Relaxed structures from a DFT study of the gas-phase ligand exchange WO2Cl2 + AlI3 → WO2ClI + AlClI2

They can include metastable forms and fragments. Learned potentials proposed many of the starting structures.

A free molecule (1 Cl, 1 I, 2 O and 1 W atoms, singlet), relaxed in ωB97X-D3(BJ):
5
pbc="F F F"
W 0.143 0.027 0.022
Cl -0.064 0.991 -2.004
I -2.065 -0.99 0.879
O 0.68 1.168 1.144
O 1.306 -1.195 -0.041

The products' complex (1 Al, 2 Cl, 3 I, 2 O and 1 W atoms, singlet), relaxed in ωB97X-D3(BJ):
9
pbc="F F F"
W -0.021 -1.357 -0.435
Cl -1.702 0.603 0.549
Cl -1.716 -1.58 -1.886
O 0.947 0.124 -0.486
O 1.041 -2.481 -1.072
Al 0.231 1.625 0.292
I 1.346 1.94 2.451
I -0.247 -2.312 1.928
I 0.121 3.438 -1.341

The reactants' complex (1 Al, 2 Cl, 3 I, 2 O and 1 W atoms, singlet), relaxed in ωB97X-D3(BJ):
9
pbc="F F F"
W -0.057 1.242 0.562
Cl 1.487 2.875 0.35
Cl -0.085 1.524 2.835
O 0.644 0.146 -0.676
O -1.447 1.91 -0.074
Al 0.132 -1.553 -0.921
I -1.367 -1.791 -2.832
I -1.245 -1.205 1.28
I 1.939 -3.147 -0.524

An intermediate (1 Al, 2 Cl, 3 I, 2 O and 1 W atoms, singlet), relaxed in ωB97X-D3(BJ):
9
pbc="F F F"
W -0.177 -1.397 -0.865
Cl -1.5 0.564 0.264
Cl -2.315 -2.047 -1.308
O 0.413 -0.604 -2.223
O 0.587 -2.906 -0.856
Al 0.263 1.618 1.089
I -0.109 2.355 3.381
I 1.562 -0.649 1.105
I 1.275 3.067 -0.585
